Relaxed point defects in Cu4Si4As4S3Se (Pm)

Each is one defect in a periodic cell, named by the atoms that it adds and removes. Nearby atoms may have rearranged, and its site needn't be the most stable one. Unless it was free, the lattice is the bulk crystal's, which may come from another functional.

One interstitial H atom (As16Cu16HS12Se4Si16, charge +1), loosely relaxed in r2SCAN:
65
Lattice="-0.0031 0 10.8476 7.564 -7.5729 5.4243 7.564 7.5729 5.4243" pbc="T T T"
Se 0.825 -0.005 1.413
Si 2.836 0.006 2.46
As 2.757 -1.902 3.901
As 2.764 1.9 3.925
Si 4.781 -1.905 5.141
Si 4.793 1.9 5.164
H 8.564 -4.86 6.277
As 4.792 -3.793 6.606
As 4.843 -0.015 6.601
As 4.814 3.791 6.623
Se 0.87 0.001 6.738
Se 8.432 0.003 6.759
S 8.487 3.807 6.784
S 8.474 -3.654 6.914
Si 2.834 -0.012 7.833
Si 10.331 3.795 7.834
Si 10.441 -3.78 7.908
Si 10.383 0.014 7.878
Cu 6.55 -3.771 8.203
Cu 6.637 3.803 8.157
Cu 6.544 0.007 8.264
As 2.756 -1.892 9.308
As 10.325 -1.891 9.344
As 2.799 1.892 9.273
As 10.288 1.915 9.323
S 6.582 -5.642 9.511
S 6.592 -1.9 9.502
S 6.593 1.926 9.48
S 6.592 5.664 9.491
Si 4.759 -1.895 10.571
Si 12.351 -1.898 10.588
Si 4.783 1.895 10.574
Si 12.295 1.891 10.579
Cu 8.465 -5.576 10.811
Cu 8.468 -1.989 10.817
Cu 8.452 2.002 10.814
Cu 8.469 5.582 10.804
As 4.787 -3.773 12.032
As 4.82 0.001 12.037
As 12.365 0.003 12.045
As 4.832 3.79 12.028
S 8.482 -3.786 12.215
Se 8.422 0.005 12.171
S 8.489 3.795 12.218
Si 10.334 -3.778 13.245
Si 10.358 0.005 13.307
Si 10.331 3.786 13.27
Cu 6.615 -3.73 13.544
Cu 6.639 3.791 13.59
Cu 6.543 0.003 13.684
Cu 14.031 0.023 13.732
As 10.325 -1.913 14.739
S 6.505 -5.621 14.833
As 10.305 1.908 14.753
S 6.606 -1.91 14.912
S 6.596 1.919 14.907
S 6.6 5.663 14.916
Cu 8.392 -6.227 15.801
Si 12.336 -1.89 15.996
Si 12.316 1.909 16.009
Cu 8.481 -1.959 16.214
Cu 8.459 2 16.238
Cu 8.485 5.623 16.231
As 12.381 0.002 17.462
Cu 14.123 -0.004 19.102

One interstitial H atom (As16Cu16HS12Se4Si16, charge -1), loosely relaxed in r2SCAN:
65
Lattice="-0.0031 0 10.8476 7.564 -7.5729 5.4243 7.564 7.5729 5.4243" pbc="T T T"
Se 0.852 0.037 1.285
Si 2.816 0.09 2.402
As 2.765 -1.88 3.825
As 2.739 1.881 3.982
Si 4.759 -1.88 5.106
Si 4.772 1.917 5.157
As 4.808 -3.767 6.571
As 4.818 0.003 6.596
As 4.809 3.826 6.584
S 8.421 -3.747 6.731
Se 0.858 0.002 6.748
Se 8.44 0.024 6.707
S 8.496 3.809 6.756
Si 10.357 -4.199 7.547
Si 10.34 3.794 7.81
Si 2.814 0.03 7.859
Si 10.371 -0.044 7.87
Cu 6.613 -3.764 8.142
Cu 6.636 3.826 8.123
Cu 6.556 -0.017 8.211
As 10.355 -2.024 9.155
As 2.776 -1.885 9.293
As 2.737 1.935 9.309
As 10.297 1.901 9.277
S 6.603 1.921 9.404
S 6.594 -5.643 9.467
S 6.622 -1.902 9.482
S 6.615 5.699 9.453
Si 12.283 -1.887 10.492
Si 4.801 1.947 10.534
Si 12.302 1.917 10.531
Si 4.791 -1.871 10.551
Cu 8.58 -1.974 10.72
Cu 8.435 -5.563 10.847
Cu 8.453 2.014 10.76
Cu 8.505 5.609 10.76
As 4.798 -3.765 12.001
As 4.83 0.034 11.996
As 12.37 0.012 11.983
As 4.886 3.838 11.979
Se 8.436 0.01 12.125
S 8.487 -3.739 12.202
H 2.886 2.046 12.217
S 8.501 3.809 12.182
Si 10.345 -3.774 13.231
Si 10.348 3.81 13.223
Si 10.376 0.025 13.256
Cu 6.612 -3.736 13.545
Cu 6.547 0.014 13.634
Cu 14.097 0.025 13.625
Cu 6.657 3.809 13.565
As 10.343 -1.884 14.707
As 10.318 1.932 14.71
S 6.522 -5.645 14.817
S 6.595 -1.884 14.891
S 6.577 1.926 14.882
S 6.603 5.666 14.912
Si 12.358 -1.859 15.967
Si 12.331 1.923 15.971
Cu 8.348 -5.534 16.136
Cu 8.492 -1.959 16.179
Cu 8.46 2.015 16.191
Cu 8.498 5.616 16.208
As 12.366 0.03 17.43
Cu 14.082 -0.027 19.072
